Relaxed crystal structures

NdMn6Ge6 (P6/mmm), relaxed in r2SCAN:
{"group": "P6/mmm", "cell": {"a": 5.229, "c": 8.198}, "sites": [["Nd", "1a", 0, 0, 0], ["Mn", "6i", 0.5, 0, 0.2532], ["Ge", "2c", "1/3", "2/3", 0], ["Ge", "2d", "1/3", "2/3", 0.5], ["Ge", "2e", 0, 0, 0.3476]]}

ScMn6Ge4Sb2 (P6/mmm), relaxed in r2SCAN:
{"group": "P6/mmm", "cell": {"a": 5.364, "c": 8.399}, "sites": [["Sc", "1a", 0, 0, 0], ["Mn", "6i", 0.5, 0, 0.2644], ["Sb", "2c", "1/3", "2/3", 0], ["Ge", "2d", "1/3", "2/3", 0.5], ["Ge", "2e", 0, 0, 0.3405]]}

YMn6Sn4Ge2 (P6/mmm), relaxed in r2SCAN:
{"group": "P6/mmm", "cell": {"a": 5.574, "c": 8.825}, "sites": [["Y", "1a", 0, 0, 0], ["Mn", "6i", 0.5, 0, 0.2297], ["Ge", "2c", "1/3", "2/3", 0], ["Sn", "2d", "1/3", "2/3", 0.5], ["Sn", "2e", 0, 0, 0.3358]]}

LiMn6Ge4Bi2 (Amm2), relaxed in r2SCAN:
{"group": "Amm2", "cell": {"a": 9.514, "b": 9.226, "c": 5.339}, "sites": [["Li", "2a", 0, 0, 0], ["Mn", "4c", 0.221, 0, 0.4707], ["Mn", "8f", 0.2236, 0.2485, 0.7213], ["Ge", "4c", 0.2727, 0, 0.9947], ["Ge", "4d", 0, 0.1672, 0.478], ["Bi", "4e", 0.5, 0.1659, 0.4865]]}

LiMn6Ge4Sb2 (P6/mmm), relaxed in r2SCAN:
{"group": "P6/mmm", "cell": {"a": 5.432, "c": 8.343}, "sites": [["Li", "1a", 0, 0, 0], ["Mn", "6i", 0.5, 0, 0.2346], ["Ge", "2c", "1/3", "2/3", 0], ["Sb", "2d", "1/3", "2/3", 0.5], ["Ge", "2e", 0, 0, 0.3233]]}

ZrMn6Fe2Sn4 (P6/mmm), relaxed in r2SCAN:
{"group": "P6/mmm", "cell": {"a": 5.473, "c": 8.821}, "sites": [["Zr", "1a", 0, 0, 0], ["Mn", "6i", 0.5, 0, 0.2605], ["Sn", "2c", "1/3", "2/3", 0], ["Fe", "2d", "1/3", "2/3", 0.5], ["Sn", "2e", 0, 0, 0.341]]}

ZrMn6Sn4Ge2 (P6/mmm), relaxed in r2SCAN:
{"group": "P6/mmm", "cell": {"a": 5.284, "c": 9.122}, "sites": [["Zr", "1a", 0, 0, 0], ["Mn", "6i", 0.5, 0, 0.2483], ["Sn", "2c", "1/3", "2/3", 0], ["Sn", "2d", "1/3", "2/3", 0.5], ["Ge", "2e", 0, 0, 0.3032]]}

ZrMn6Sn4P2 (P6/mmm), relaxed in r2SCAN:
{"group": "P6/mmm", "cell": {"a": 5.36, "c": 9.409}, "sites": [["Zr", "1a", 0, 0, 0], ["Mn", "6i", 0.5, 0, 0.2464], ["Sn", "2c", "1/3", "2/3", 0], ["Sn", "2d", "1/3", "2/3", 0.5], ["P", "2e", 0, 0, 0.2787]]}

ZrMn6Sn4As2 (P6/mmm), relaxed in r2SCAN:
{"group": "P6/mmm", "cell": {"a": 5.43, "c": 9.364}, "sites": [["Zr", "1a", 0, 0, 0], ["Mn", "6i", 0.5, 0, 0.2459], ["Sn", "2c", "1/3", "2/3", 0], ["Sn", "2d", "1/3", "2/3", 0.5], ["As", "2e", 0, 0, 0.2911]]}

ZrMn6Sn2Ge2As2 (P6/mmm), relaxed in r2SCAN:
{"group": "P6/mmm", "cell": {"a": 5.417, "c": 8.51}, "sites": [["Zr", "1a", 0, 0, 0], ["Mn", "6i", 0.5, 0, 0.2677], ["Sn", "2c", "1/3", "2/3", 0], ["Ge", "2d", "1/3", "2/3", 0.5], ["As", "2e", 0, 0, 0.318]]}

MgMn6Sn4As2 (P6/mmm), relaxed in r2SCAN:
{"group": "P6/mmm", "cell": {"a": 5.464, "c": 9.585}, "sites": [["Mg", "1a", 0, 0, 0], ["Mn", "6i", 0.5, 0, 0.2509], ["Sn", "2c", "1/3", "2/3", 0], ["Sn", "2d", "1/3", "2/3", 0.5], ["As", "2e", 0, 0, 0.2725]]}

ZrMn6Pb2Sn2P2 (P6/mmm), relaxed in r2SCAN:
{"group": "P6/mmm", "cell": {"a": 5.433, "c": 9.778}, "sites": [["Zr", "1a", 0, 0, 0], ["Mn", "6i", 0.5, 0, 0.2557], ["Pb", "2c", "1/3", "2/3", 0], ["Sn", "2d", "1/3", "2/3", 0.5], ["P", "2e", 0, 0, 0.2674]]}

TiMn6Sn4As2 (P6/mmm), relaxed in r2SCAN:
{"group": "P6/mmm", "cell": {"a": 5.386, "c": 9.361}, "sites": [["Ti", "1a", 0, 0, 0], ["Mn", "6i", 0.5, 0, 0.2457], ["Sn", "2c", "1/3", "2/3", 0], ["Sn", "2d", "1/3", "2/3", 0.5], ["As", "2e", 0, 0, 0.277]]}

HfMn6Sn4As2 (P6/mmm), relaxed in r2SCAN:
{"group": "P6/mmm", "cell": {"a": 5.423, "c": 9.358}, "sites": [["Hf", "1a", 0, 0, 0], ["Mn", "6i", 0.5, 0, 0.2456], ["Sn", "2c", "1/3", "2/3", 0], ["Sn", "2d", "1/3", "2/3", 0.5], ["As", "2e", 0, 0, 0.288]]}
